Relaxed point defects in Cd3Zn2TeSe4 (Imm2)

Each is one defect in a periodic cell, named by the atoms that it adds and removes. Nearby atoms may have rearranged, and its site needn't be the most stable one. Unless it was free, the lattice is the bulk crystal's, which may come from another functional.

Co in place of one Zn atom (Cd15CoSe20Te5Zn9, charge -3), loosely relaxed in HSE06:
50
Lattice="-8.4308 0 -5.9294 -2.1077 10.7387 -2.9647 4.2154 0 -11.8589" pbc="T T T"
Te -4.322 10.703 -19.002
Cd -4.209 8.26 -17.631
Co -4.222 4.623 -17.542
Se -2.128 4.483 -16.337
Se -6.319 8.36 -16.016
Se -2.111 8.36 -16.024
Cd -2.075 2.423 -14.718
Zn -6.293 6.304 -14.669
Zn -2.031 6.284 -14.693
Se -4.165 6.24 -13.336
Se 0.057 6.221 -13.311
Se -4.194 2.36 -13.096
Se 0.003 2.362 -13.08
Te 0.051 10.737 -13.043
Cd -4.232 0.005 -11.908
Cd 0.069 0 -11.902
Zn -4.186 4.377 -11.706
Cd -8.475 8.311 -11.688
Cd -4.209 8.326 -11.724
Cd 0.031 8.308 -11.701
Zn 0.098 4.366 -11.646
Se -6.31 4.475 -10.392
Se -2.079 4.464 -10.359
Se 2.17 4.438 -10.305
Se -6.315 8.405 -10.158
Te -6.341 0.016 -10.101
Te -2.093 0.009 -10.132
Se -2.1 8.34 -10.135
Cd -2.123 10.696 -8.941
Zn -6.323 6.368 -8.788
Cd -6.432 2.444 -8.679
Cd -2.144 2.408 -8.707
Cd 2.078 2.395 -8.68
Zn -2.109 6.318 -8.73
Se -8.365 6.234 -7.432
Se -4.223 6.247 -7.422
Se 0.012 6.243 -7.411
Se -4.259 2.366 -7.159
Te -4.249 10.727 -7.156
Se -0.041 2.348 -7.117
Se -8.441 2.627 -7.038
Cd -4.3 0.012 -5.946
Zn -4.247 4.397 -5.756
Zn -0.012 4.4 -5.761
Cd -4.219 8.305 -5.751
Se -2.122 4.452 -4.442
Se -2.127 8.377 -4.164
Zn -2.029 6.322 -2.812
Cd -2.037 2.396 -2.746
Cd -0.041 0.148 -0.206

Mo in place of one Cd atom (Cd14MoSe20Te5Zn10, charge +4), loosely relaxed in r2SCAN+rVV10:
50
Lattice="-8.4308 0 -5.9294 -2.1077 10.7387 -2.9647 4.2154 0 -11.8589" pbc="T T T"
Mo -6.326 10.73 -20.633
Te -4.347 10.721 -19.061
Cd -4.218 8.106 -17.557
Zn -4.24 4.43 -17.543
Se -2.103 4.494 -16.341
Se -6.307 8.432 -16.044
Se -2.089 8.386 -16.049
Zn -2.173 6.344 -14.685
Zn -6.34 6.382 -14.678
Cd -6.265 10.73 -14.713
Cd -2.123 2.579 -14.577
Se -4.247 6.203 -13.372
Se -0.041 6.237 -13.374
Se -4.207 2.296 -13.053
Se 0.043 2.363 -13.106
Te -8.516 10.729 -13.086
Te -4.094 10.731 -12.972
Cd -0.079 0.015 -11.981
Cd -8.307 8.31 -11.771
Zn -4.219 4.38 -11.719
Zn -0.056 4.384 -11.71
Cd -4.231 8.229 -11.707
Cd 0.002 8.155 -11.61
Se -6.311 4.487 -10.365
Se -2.129 4.524 -10.4
Se 2.07 4.512 -10.41
Te 2.265 0.022 -10.15
Se -6.337 8.339 -10.077
Se -2.12 8.379 -10.138
Cd -6.283 10.736 -9.076
Cd -6.197 2.401 -8.814
Zn -2.081 6.362 -8.761
Cd -2.118 2.495 -8.748
Zn -6.249 6.305 -8.727
Cd 2.108 2.626 -8.611
Se -8.409 6.152 -7.439
Se -4.156 6.24 -7.392
Se -0.006 6.236 -7.411
Se -0.022 2.38 -7.152
Se -4.224 2.388 -7.124
Se -8.425 2.066 -6.968
Cd -0.056 0.005 -6.047
Zn -4.181 4.408 -5.761
Zn 0.048 4.396 -5.78
Cd -4.289 8.328 -5.846
Se -2.064 4.573 -4.447
Te -2.17 0.02 -4.193
Se -2.125 8.644 -3.973
Cd -2.157 2.459 -2.904
Zn -2.129 6.269 -2.704

Mo in place of one Cd atom (Cd14MoSe20Te5Zn10, charge +2, atomic moments summing to 1.7 μB), loosely relaxed in r2SCAN+rVV10:
50
Lattice="-8.4308 0 -5.9294 -2.1077 10.7387 -2.9647 4.2154 0 -11.8589" pbc="T T T"
Te -4.335 10.716 -19.054
Zn -4.242 4.398 -17.567
Cd -4.243 8.192 -17.596
Se -2.109 4.492 -16.327
Se -2.123 8.38 -16.059
Se -6.324 8.39 -16.028
Cd -6.27 10.73 -14.777
Zn -2.162 6.345 -14.686
Zn -6.337 6.353 -14.664
Cd -2.14 2.492 -14.634
Se -0.038 6.239 -13.357
Se -4.237 6.217 -13.345
Se -0.003 2.365 -13.112
Te -8.454 10.73 -13.055
Se -4.211 2.332 -13.049
Cd 0 0.012 -11.942
Zn -4.222 4.384 -11.695
Zn -0.04 4.384 -11.711
Cd 0.01 8.246 -11.666
Cd -8.382 8.31 -11.699
Cd -4.216 8.275 -11.703
Se -2.117 4.524 -10.378
Se 2.075 4.498 -10.388
Se -6.319 4.488 -10.345
Te 2.239 0.007 -10.18
Te -2.013 0.001 -10.055
Se -6.315 8.356 -10.095
Se -2.1 8.399 -10.131
Zn -2.086 6.377 -8.751
Cd -6.265 2.413 -8.737
Cd -2.098 2.469 -8.742
Cd 2.123 2.509 -8.679
Zn -6.276 6.339 -8.724
Se -8.417 6.17 -7.418
Se -0.003 6.248 -7.394
Se -4.172 6.255 -7.387
Se 0.007 2.359 -7.153
Se -8.425 2.219 -7.061
Se -4.195 2.378 -7.134
Cd -4.227 0 -6.034
Cd -0.033 0.007 -5.962
Zn -4.195 4.4 -5.771
Zn 0.037 4.387 -5.785
Cd -4.238 8.324 -5.777
Se -2.076 4.543 -4.439
Te -2.171 0.014 -4.169
Se -2.108 8.495 -4.072
Mo -2.101 10.731 -2.987
Cd -2.122 2.451 -2.834
Zn -2.126 6.295 -2.73

Mo in place of one Cd atom (Cd14MoSe20Te5Zn10, atomic moments summing to 3.3 μB), relaxed in r2SCAN+rVV10:
50
Lattice="-8.4308 0 -5.9294 -2.1077 10.7387 -2.9647 4.2154 0 -11.8589" pbc="T T T"
Cd -4.243 8.428 -17.672
Zn -4.211 4.518 -17.546
Se -2.088 4.504 -16.272
Te -2.313 0.016 -16.22
Se -6.325 8.41 -16.025
Se -2.156 8.368 -16.046
Cd -2.134 2.356 -14.715
Zn -6.337 6.37 -14.668
Zn -2.117 6.352 -14.658
Se -4.224 6.231 -13.331
Se -0.006 6.245 -13.316
Se -4.217 2.335 -13.068
Se -0.047 2.379 -13.087
Te -4.163 10.738 -13.033
Te -8.459 10.733 -12.947
Cd 0.026 0.007 -11.924
Cd -4.219 0.007 -11.802
Zn -4.218 4.372 -11.709
Zn -0.022 4.393 -11.696
Cd -4.195 8.291 -11.678
Cd 0.044 8.379 -11.746
Cd -8.428 8.263 -11.616
Se -6.317 4.483 -10.356
Se -2.117 4.503 -10.358
Te 2.293 0.006 -10.311
Se 2.086 4.509 -10.35
Se -6.29 8.371 -10.079
Se -2.057 8.398 -10.123
Cd -6.323 10.734 -8.852
Cd -2.122 10.731 -8.865
Cd 2.143 2.376 -8.781
Cd -2.092 2.443 -8.707
Zn -6.315 6.342 -8.725
Zn -2.094 6.372 -8.743
Cd -6.328 2.464 -8.649
Se -4.197 6.227 -7.405
Se 0.001 6.238 -7.386
Se -8.416 6.283 -7.378
Se 0.048 2.324 -7.158
Se -4.188 2.353 -7.114
Se -8.445 2.494 -7.049
Te -4.209 10.716 -7.039
Zn -4.208 4.381 -5.759
Zn 0.025 4.351 -5.788
Cd -4.226 8.248 -5.707
Se -2.083 4.441 -4.444
Se -2.129 8.245 -4.106
Zn -2.1 6.222 -2.753
Cd -2.102 2.435 -2.73
Mo -0.091 0 -0.513

Mo in place of one Cd atom (Cd14MoSe20Te5Zn10, charge -2, atomic moments summing to 3.3 μB), loosely relaxed in r2SCAN+rVV10:
50
Lattice="-8.4308 0 -5.9294 -2.1077 10.7387 -2.9647 4.2154 0 -11.8589" pbc="T T T"
Te -4.207 10.407 -18.337
Zn -4.239 4.505 -17.649
Mo -4.237 7.905 -17.246
Se -2.091 4.462 -16.305
Se -2.006 8.349 -15.944
Se -6.452 8.378 -15.931
Cd -2.088 2.338 -14.704
Zn -2.048 6.306 -14.655
Zn -6.349 6.339 -14.644
Se -4.2 6.249 -13.343
Se 0.052 6.251 -13.313
Se -4.21 2.383 -13.076
Se 0.004 2.391 -13.056
Cd -4.265 0.035 -11.84
Cd 0.127 0.016 -11.85
Cd 0.033 8.428 -11.778
Zn -4.217 4.398 -11.722
Zn 0.035 4.403 -11.698
Cd -8.456 8.272 -11.664
Cd -4.222 8.324 -11.684
Se -6.33 4.488 -10.408
Se -2.099 4.528 -10.39
Te 2.432 0.019 -10.321
Se 2.112 4.489 -10.333
Te -2.062 0.02 -10.111
Se -6.321 8.362 -10.124
Se -2.078 8.424 -10.147
Te -6.402 0.024 -10.042
Cd 2.147 2.32 -8.797
Zn -6.329 6.345 -8.768
Zn -2.131 6.398 -8.775
Cd -6.362 2.493 -8.671
Cd -2.082 2.456 -8.737
Se -8.441 6.289 -7.462
Se -0.039 6.225 -7.411
Se -4.219 6.327 -7.416
Se 0.05 2.328 -7.182
Se -4.185 2.457 -7.192
Se -8.493 2.461 -7.141
Cd -7.72 0.059 -6.06
Cd -4.901 0.053 -6.068
Cd -0.119 0.005 -5.88
Zn -4.21 4.45 -5.823
Zn -0.007 4.358 -5.812
Cd -4.232 8.474 -5.818
Se -2.107 4.469 -4.485
Te -2.424 0.061 -4.387
Se -2.147 8.396 -4.194
Zn -2.106 6.345 -2.876
Cd -2.12 2.367 -2.834

Mo in place of one Cd atom (Cd14MoSe20Te5Zn10, charge -1, atomic moments summing to 2.5 μB), relaxed in r2SCAN+rVV10:
50
Lattice="-8.4308 0 -5.9294 -2.1077 10.7387 -2.9647 4.2154 0 -11.8589" pbc="T T T"
Cd -4.24 8.479 -17.693
Zn -4.2 4.522 -17.582
Te -2.378 0.032 -16.28
Se -2.087 4.5 -16.268
Se -6.32 8.407 -16.026
Se -2.165 8.363 -16.046
Cd -2.139 2.331 -14.725
Zn -6.331 6.362 -14.675
Zn -2.112 6.352 -14.652
Se -4.223 6.23 -13.325
Se -0.009 6.252 -13.3
Te 0.241 10.715 -13.317
Se -4.216 2.338 -13.064
Se -0.061 2.389 -13.082
Cd 0.067 0.009 -11.937
Cd -4.2 0.007 -11.804
Zn -4.211 4.369 -11.7
Zn -0.01 4.4 -11.68
Cd -4.191 8.294 -11.675
Cd 0.033 8.402 -11.738
Cd -8.42 8.264 -11.625
Se -6.315 4.489 -10.361
Se 2.106 4.499 -10.35
Se -2.109 4.495 -10.344
Te -2.026 0 -10.073
Se -6.284 8.38 -10.079
Se -2.066 8.391 -10.1
Te -6.332 0.004 -9.98
Cd 2.133 2.321 -8.806
Cd -2.129 10.731 -8.841
Cd -2.08 2.435 -8.686
Zn -6.317 6.347 -8.728
Zn -2.09 6.361 -8.728
Cd -6.363 2.483 -8.632
Se -4.199 6.228 -7.398
Se 0.009 6.23 -7.384
Se -8.411 6.312 -7.385
Se 0.057 2.316 -7.14
Se -4.196 2.357 -7.123
Se -8.462 2.474 -7.034
Te -4.226 10.713 -7.027
Cd -4.229 0.007 -5.871
Zn 0.018 4.339 -5.775
Zn -4.206 4.377 -5.753
Cd -4.215 8.25 -5.68
Se -2.09 4.434 -4.438
Se -2.103 8.243 -4.122
Mo -2.287 10.736 -3.534
Zn -2.108 6.242 -2.762
Cd -2.103 2.433 -2.711

Mo in place of one Cd atom (Cd14MoSe20Te5Zn10, charge +1, atomic moments summing to 2.6 μB), loosely relaxed in r2SCAN+rVV10:
50
Lattice="-8.4308 0 -5.9294 -2.1077 10.7387 -2.9647 4.2154 0 -11.8589" pbc="T T T"
Cd -4.265 8.329 -17.646
Zn -4.225 4.507 -17.547
Se -2.093 4.518 -16.293
Te -2.302 0.005 -16.197
Se -2.15 8.381 -16.067
Se -6.33 8.413 -16.013
Cd -2.163 2.43 -14.691
Zn -6.339 6.363 -14.665
Zn -2.132 6.363 -14.662
Se -4.23 6.225 -13.337
Se -0.021 6.233 -13.327
Se -4.225 2.329 -13.056
Se -0.043 2.36 -13.118
Te -8.464 10.735 -12.964
Cd 0.022 0.008 -11.93
Cd -4.193 0.008 -11.779
Zn -4.222 4.375 -11.701
Zn -0.047 4.375 -11.706
Cd -4.195 8.283 -11.691
Cd 0.042 8.329 -11.726
Cd -8.416 8.266 -11.643
Se -2.123 4.506 -10.361
Se 2.068 4.513 -10.371
Te 2.296 0.009 -10.286
Se -6.319 4.491 -10.346
Te -2.012 0.001 -10.057
Se -6.293 8.36 -10.091
Se -2.063 8.405 -10.134
Cd -6.342 10.733 -8.941
Cd -2.135 10.734 -8.878
Cd 2.136 2.426 -8.758
Zn -2.081 6.379 -8.753
Cd -6.328 2.46 -8.67
Cd -2.092 2.452 -8.714
Zn -6.284 6.345 -8.714
Se -8.415 6.247 -7.404
Se -4.17 6.235 -7.391
Se 0 6.237 -7.389
Se 0.04 2.328 -7.161
Se -4.197 2.363 -7.127
Te -4.273 10.72 -7.079
Se -8.448 2.432 -7.022
Zn -4.196 4.383 -5.758
Zn 0.036 4.358 -5.791
Cd -4.216 8.267 -5.728
Se -2.072 4.462 -4.445
Se -2.111 8.302 -4.07
Mo -2.101 10.737 -3.286
Cd -2.105 2.433 -2.772
Zn -2.116 6.227 -2.746

Mo in place of one Cd atom (Cd14MoSe20Te5Zn10, charge -4, atomic moments summing to 3.2 μB), loosely relaxed in r2SCAN+rVV10:
50
Lattice="-8.4308 0 -5.9294 -2.1077 10.7387 -2.9647 4.2154 0 -11.8589" pbc="T T T"
Te -4.057 10.45 -17.919
Zn -4.322 4.985 -17.478
Mo -4.587 7.817 -17.361
Se -2.007 4.441 -16.298
Se -2.197 8.129 -16.019
Se -6.549 8.35 -15.679
Zn -5.224 6.199 -15.409
Cd -2.141 10.639 -15.15
Cd -2.168 2.426 -14.668
Zn -1.826 6.225 -14.599
Te 0.211 10.665 -13.41
Se -3.975 6.199 -13.293
Se 0.183 6.234 -13.227
Se -4.316 2.405 -13.077
Se -0.054 2.458 -13.024
Cd -4.205 0.07 -11.846
Cd -4.179 8.352 -11.751
Zn -4.295 4.384 -11.688
Cd -8.546 8.242 -11.698
Cd 0.181 8.441 -11.731
Zn -0.044 4.397 -11.589
Se -6.388 4.458 -10.4
Se -2.196 4.536 -10.341
Se 1.905 4.241 -10.196
Se -6.306 8.401 -10.241
Se -2.061 8.402 -10.157
Te -1.987 0.056 -10.142
Te -6.383 0.068 -10.008
Zn -6.274 6.393 -8.893
Cd -7.185 10.718 -8.948
Cd -2.264 10.659 -8.75
Cd 1.987 2.096 -8.736
Cd -2.093 2.461 -8.698
Zn -2.119 6.407 -8.675
Cd -6.484 2.508 -8.554
Se -8.383 6.467 -7.677
Se -0.04 6.237 -7.442
Se -4.267 6.319 -7.426
Se -4.22 2.407 -7.18
Se -0.037 2.278 -7.054
Se -8.545 2.727 -6.961
Cd -7.758 0.163 -5.997
Zn -4.186 4.411 -5.835
Zn -0.076 4.446 -5.849
Cd -4.385 8.451 -5.801
Se -2.13 4.452 -4.451
Te -2.502 0.079 -4.321
Se -2.259 8.441 -4.245
Zn -2.088 6.408 -2.944
Cd -2.107 2.402 -2.709

Mo in place of one Cd atom (Cd14MoSe20Te5Zn10, charge -3, atomic moments summing to 2.6 μB), loosely relaxed in r2SCAN+rVV10:
50
Lattice="-8.4308 0 -5.9294 -2.1077 10.7387 -2.9647 4.2154 0 -11.8589" pbc="T T T"
Te -4.247 10.402 -18.363
Zn -4.274 4.954 -17.395
Mo -4.419 7.88 -17.383
Se -2.008 4.446 -16.248
Se -2.154 8.279 -16.013
Se -6.508 8.408 -15.839
Zn -5.214 6.311 -15.424
Cd -2.024 10.659 -14.872
Cd -2.108 2.354 -14.662
Zn -1.907 6.303 -14.608
Se -4.021 6.227 -13.28
Te 0.258 10.689 -13.281
Se 0.119 6.222 -13.243
Se -4.263 2.373 -13.085
Se -0.031 2.348 -13.024
Cd -4.314 0.052 -11.822
Zn -4.266 4.362 -11.704
Cd -8.55 8.188 -11.718
Cd -4.252 8.348 -11.702
Cd 0.031 8.402 -11.712
Zn -0.064 4.346 -11.634
Se -6.376 4.484 -10.428
Se 1.939 4.316 -10.267
Se -2.186 4.514 -10.347
Se -6.377 8.385 -10.177
Te -2.081 0.027 -10.137
Se -2.13 8.398 -10.119
Te -6.421 0.035 -9.968
Zn -6.309 6.362 -8.826
Cd -2.248 10.695 -8.776
Cd 2.028 2.216 -8.737
Cd -2.098 2.438 -8.707
Zn -2.137 6.379 -8.675
Cd -6.467 2.535 -8.63
Se -8.431 6.361 -7.6
Se -0.036 6.224 -7.479
Se -4.275 6.309 -7.391
Se -4.242 2.414 -7.187
Se -0.026 2.3 -7.083
Se -8.477 2.653 -6.96
Cd -7.793 0.163 -6.059
Cd -4.915 0.015 -6.036
Zn -0.086 4.452 -5.858
Zn -4.199 4.402 -5.804
Cd -4.309 8.46 -5.786
Se -2.13 4.452 -4.437
Te -2.457 0.083 -4.302
Se -2.196 8.456 -4.186
Zn -2.127 6.388 -2.905
Cd -2.062 2.392 -2.699

Mo in place of one Cd atom (Cd14MoSe20Te5Zn10, charge +3, atomic moments summing to 1 μB), loosely relaxed in r2SCAN+rVV10:
50
Lattice="-8.4308 0 -5.9294 -2.1077 10.7387 -2.9647 4.2154 0 -11.8589" pbc="T T T"
Te -4.184 10.54 -18.826
Zn -4.229 4.359 -17.531
Mo -4.2 8.261 -17.545
Se -2.089 4.427 -16.297
Se -2.222 8.329 -16.127
Se -6.174 8.365 -16.145
Cd -2.116 2.456 -14.552
Zn -6.281 6.249 -14.649
Zn -2.168 6.215 -14.643
Se -4.221 6.232 -13.32
Se -0.062 6.259 -13.339
Se -4.267 2.383 -13.089
Se 0.038 2.367 -13.086
Te -4.216 10.698 -13.06
Te -8.477 10.729 -13.045
Cd -4.244 0.08 -11.854
Cd 0.034 0.06 -11.844
Zn -4.226 4.39 -11.675
Zn -0.056 4.384 -11.707
Cd -8.435 8.26 -11.74
Cd -4.182 8.278 -11.661
Cd -0.058 8.324 -11.728
Se -6.342 4.532 -10.366
Se -2.128 4.477 -10.374
Se 2.067 4.488 -10.395
Te 2.208 0.015 -10.1
Se -6.344 8.369 -10.139
Se -2.078 8.394 -10.082
Cd -6.274 10.721 -9.049
Cd -6.281 2.463 -8.767
Zn -2.076 6.334 -8.777
Zn -6.172 6.38 -8.786
Cd -2.127 2.42 -8.725
Cd 2.027 2.462 -8.708
Se 0.035 6.24 -7.466
Se -4.167 6.21 -7.394
Se -8.441 6.398 -7.266
Se -8.367 2.427 -7.146
Se -4.237 2.361 -7.116
Se -0.047 2.364 -7.12
Cd -0.072 0.019 -5.945
Zn 0.017 4.417 -5.805
Cd -4.158 8.308 -5.842
Zn -4.17 4.378 -5.738
Se -2.057 4.565 -4.422
Se -2.107 8.414 -4.198
Te -2.206 0.052 -4.109
Cd -2.059 2.521 -2.777
Zn -2.26 6.418 -2.849
Cd -0.002 0.051 -0.147

Mo in place of one Cd atom (Cd14MoSe20Te5Zn10, charge +2, atomic moments summing to 1.8 μB), loosely relaxed in HSE06:
50
Lattice="-8.4308 0 -5.9294 -2.1077 10.7387 -2.9647 4.2154 0 -11.8589" pbc="T T T"
Te -4.368 10.712 -19.075
Zn -4.23 4.396 -17.567
Cd -4.251 8.209 -17.595
Se -2.1 4.483 -16.314
Se -2.129 8.39 -16.066
Se -6.328 8.403 -16.035
Cd -6.275 10.73 -14.771
Zn -6.338 6.363 -14.658
Zn -2.163 6.351 -14.68
Cd -2.143 2.48 -14.636
Se -0.033 6.257 -13.353
Se -4.239 6.231 -13.331
Se -4.211 2.319 -13.06
Se -0.004 2.351 -13.122
Te -8.456 10.727 -13.068
Cd -0.004 0.01 -11.936
Zn -4.209 4.374 -11.698
Zn -0.034 4.38 -11.722
Cd -8.384 8.329 -11.695
Cd -4.22 8.293 -11.698
Cd 0.008 8.259 -11.661
Se -2.107 4.508 -10.369
Se 2.082 4.488 -10.38
Se -6.31 4.469 -10.336
Te 2.261 0.003 -10.2
Te -2.017 0 -10.067
Se -6.319 8.363 -10.093
Se -2.102 8.41 -10.137
Cd -6.259 2.391 -8.739
Cd -2.095 2.452 -8.741
Cd 2.125 2.494 -8.681
Zn -6.279 6.333 -8.72
Zn -2.084 6.381 -8.75
Se -8.422 6.186 -7.408
Se -4.172 6.275 -7.374
Se -0.005 6.263 -7.378
Se 0.01 2.354 -7.157
Se -8.426 2.202 -7.061
Se -4.193 2.369 -7.138
Cd -4.235 0 -6.023
Cd -0.035 0.009 -5.957
Zn -4.184 4.4 -5.771
Zn 0.045 4.386 -5.777
Cd -4.247 8.346 -5.774
Se -2.074 4.521 -4.424
Te -2.176 0.012 -4.184
Se -2.113 8.52 -4.074
Mo -2.102 10.733 -3.012
Cd -2.124 2.429 -2.836
Zn -2.126 6.301 -2.737

Mo in place of one Cd atom (Cd14MoSe20Te5Zn10, charge +1, atomic moments summing to 2.6 μB), relaxed in HSE06:
50
Lattice="-8.4308 0 -5.9294 -2.1077 10.7387 -2.9647 4.2154 0 -11.8589" pbc="T T T"
Zn -4.221 4.491 -17.551
Cd -4.277 8.354 -17.649
Se -2.087 4.505 -16.287
Te -2.343 0.004 -16.225
Se -2.157 8.397 -16.078
Se -6.336 8.429 -16.02
Cd -2.166 2.413 -14.698
Zn -6.34 6.376 -14.657
Zn -2.141 6.371 -14.667
Se -4.231 6.239 -13.322
Se -0.027 6.251 -13.325
Se -4.225 2.314 -13.068
Se -0.044 2.347 -13.129
Te -8.469 10.73 -12.965
Te -4.128 10.738 -13.035
Cd 0.022 0.009 -11.92
Cd -4.206 0.009 -11.769
Zn -4.21 4.365 -11.704
Zn -0.037 4.373 -11.717
Cd -4.197 8.3 -11.682
Cd 0.041 8.348 -11.729
Cd -8.424 8.279 -11.633
Se -2.112 4.491 -10.355
Se 2.076 4.505 -10.358
Te 2.334 0.006 -10.318
Se -6.308 4.472 -10.336
Se -6.298 8.372 -10.091
Se -2.062 8.417 -10.139
Cd -6.347 10.733 -8.924
Cd -2.129 10.735 -8.871
Cd 2.139 2.405 -8.767
Zn -2.079 6.382 -8.752
Cd -6.322 2.443 -8.666
Cd -2.086 2.436 -8.713
Zn -6.295 6.344 -8.715
Se -8.42 6.262 -7.388
Se -4.176 6.252 -7.386
Se -0.002 6.251 -7.371
Se 0.046 2.32 -7.165
Se -4.192 2.351 -7.129
Te -4.268 10.718 -7.086
Se -8.444 2.41 -7.025
Zn -4.183 4.383 -5.762
Zn 0.047 4.354 -5.781
Cd -4.221 8.282 -5.723
Se -2.068 4.449 -4.426
Se -2.117 8.32 -4.066
Mo -2.1 10.735 -3.317
Cd -2.103 2.415 -2.768
Zn -2.119 6.238 -2.741

Mo in place of one Cd atom (Cd14MoSe20Te5Zn10, atomic moments summing to 3.4 μB), relaxed in HSE06:
50
Lattice="-8.4308 0 -5.9294 -2.1077 10.7387 -2.9647 4.2154 0 -11.8589" pbc="T T T"
Cd -4.252 8.447 -17.677
Zn -4.204 4.506 -17.548
Te -2.313 0.015 -16.252
Se -2.077 4.497 -16.263
Se -2.164 8.387 -16.057
Se -6.33 8.423 -16.03
Cd -2.135 2.339 -14.721
Zn -6.334 6.381 -14.657
Zn -2.121 6.364 -14.655
Se -4.223 6.245 -13.312
Se -0.012 6.252 -13.305
Se -4.218 2.322 -13.077
Se -0.047 2.356 -13.099
Te -8.46 10.73 -12.956
Te -4.167 10.736 -13.043
Cd 0.015 0.005 -11.899
Cd -4.227 0.007 -11.793
Cd 0.04 8.396 -11.752
Zn -4.21 4.361 -11.707
Zn -0.022 4.38 -11.701
Cd -4.201 8.314 -11.673
Cd -8.433 8.278 -11.612
Te 2.272 0.002 -10.328
Se -6.309 4.471 -10.341
Se -2.111 4.489 -10.345
Se 2.089 4.506 -10.341
Se -6.295 8.386 -10.08
Se -2.059 8.411 -10.134
Cd -2.116 10.733 -8.864
Cd 2.144 2.357 -8.793
Cd -6.334 10.733 -8.837
Cd -2.091 2.422 -8.71
Zn -6.317 6.348 -8.721
Zn -2.088 6.38 -8.741
Cd -6.322 2.446 -8.65
Se -4.195 6.24 -7.397
Se 0.002 6.249 -7.37
Se -8.417 6.292 -7.368
Se 0.05 2.317 -7.168
Se -4.184 2.337 -7.118
Se -8.441 2.482 -7.065
Te -4.218 10.712 -7.046
Zn 0.038 4.347 -5.779
Zn -4.191 4.377 -5.764
Cd -4.236 8.263 -5.709
Se -2.077 4.438 -4.428
Se -2.133 8.253 -4.117
Mo -2.169 10.736 -3.488
Cd -2.105 2.417 -2.737
Zn -2.106 6.235 -2.743

Mo in place of one Cd atom (Cd14MoSe20Te5Zn10, charge +4), loosely relaxed in HSE06:
50
Lattice="-8.4308 0 -5.9294 -2.1077 10.7387 -2.9647 4.2154 0 -11.8589" pbc="T T T"
Mo -6.324 10.729 -20.643
Te -4.364 10.718 -19.068
Zn -4.235 4.439 -17.522
Cd -4.227 8.102 -17.54
Se -2.095 4.486 -16.327
Se -2.093 8.391 -16.054
Se -6.314 8.444 -16.047
Zn -2.177 6.346 -14.675
Zn -6.339 6.388 -14.675
Cd -6.263 10.73 -14.704
Cd -2.127 2.588 -14.563
Se -4.251 6.215 -13.355
Se -0.041 6.253 -13.369
Se -4.207 2.283 -13.059
Se 0.04 2.352 -13.112
Te -8.519 10.725 -13.108
Te -4.096 10.729 -12.981
Cd -0.101 0.011 -11.987
Cd -8.284 8.335 -11.794
Zn -4.208 4.369 -11.716
Zn -0.045 4.383 -11.718
Cd -4.233 8.248 -11.707
Cd -0.004 8.146 -11.588
Se -6.308 4.478 -10.355
Se -2.115 4.51 -10.394
Se 2.072 4.499 -10.396
Te 2.28 0.018 -10.161
Se -6.338 8.347 -10.086
Se -2.127 8.394 -10.143
Cd -6.266 10.735 -9.087
Cd -6.171 2.377 -8.833
Cd -2.111 2.476 -8.754
Zn -2.079 6.368 -8.764
Zn -6.25 6.31 -8.721
Cd 2.11 2.632 -8.595
Se -8.405 6.161 -7.422
Se -4.154 6.261 -7.384
Se -0.005 6.251 -7.404
Se -0.022 2.375 -7.158
Se -4.216 2.38 -7.134
Se -8.432 2.038 -6.967
Cd -0.061 0.009 -6.039
Cd -4.313 8.349 -5.861
Zn -4.179 4.412 -5.768
Zn 0.054 4.398 -5.78
Se -2.066 4.555 -4.442
Te -2.174 0.019 -4.211
Se -2.131 8.672 -3.972
Cd -2.185 2.442 -2.925
Zn -2.126 6.242 -2.689

Mo in place of one Cd atom (Cd14MoSe20Te5Zn10, charge -2), relaxed in HSE06:
50
Lattice="-8.4308 0 -5.9294 -2.1077 10.7387 -2.9647 4.2154 0 -11.8589" pbc="T T T"
Cd -4.27 8.559 -17.751
Zn -4.182 4.468 -17.629
Te -2.441 0.053 -16.431
Se -2.077 4.498 -16.265
Se -2.207 8.394 -16.066
Se -6.316 8.393 -16.024
Cd -2.156 2.276 -14.771
Cd -6.344 10.737 -14.797
Zn -6.304 6.336 -14.682
Zn -2.085 6.378 -14.656
Te 0.257 10.684 -13.434
Se -4.2 6.24 -13.305
Se 0.002 6.284 -13.28
Se -4.22 2.328 -13.075
Se -0.099 2.365 -13.085
Te -8.435 10.737 -12.946
Cd 0.023 0.005 -11.872
Zn -4.201 4.35 -11.695
Zn 0.011 4.395 -11.696
Cd -4.17 8.309 -11.67
Cd 0.034 8.484 -11.746
Cd -8.414 8.269 -11.602
Se -6.307 4.473 -10.339
Se -2.092 4.49 -10.33
Se 2.12 4.453 -10.341
Te -2.079 0.004 -10.066
Se -6.26 8.4 -10.078
Se -2.065 8.42 -10.084
Cd 2.129 2.206 -8.844
Cd -2.062 2.429 -8.682
Zn -6.337 6.359 -8.723
Zn -2.084 6.375 -8.715
Cd -6.386 2.464 -8.595
Se -4.207 6.248 -7.395
Se 0.026 6.236 -7.375
Se -8.427 6.324 -7.385
Se -4.18 2.344 -7.129
Se 0.06 2.298 -7.133
Se -8.487 2.393 -7.045
Te -4.249 10.711 -6.97
Cd -4.229 0.012 -5.831
Cd -0.045 -0.001 -5.816
Zn 0.033 4.336 -5.769
Zn -4.204 4.379 -5.765
Cd -4.213 8.228 -5.624
Se -2.088 4.438 -4.445
Se -2.081 8.329 -4.121
Mo -2.154 10.732 -3.438
Zn -2.114 6.297 -2.796
Cd -2.128 2.464 -2.692
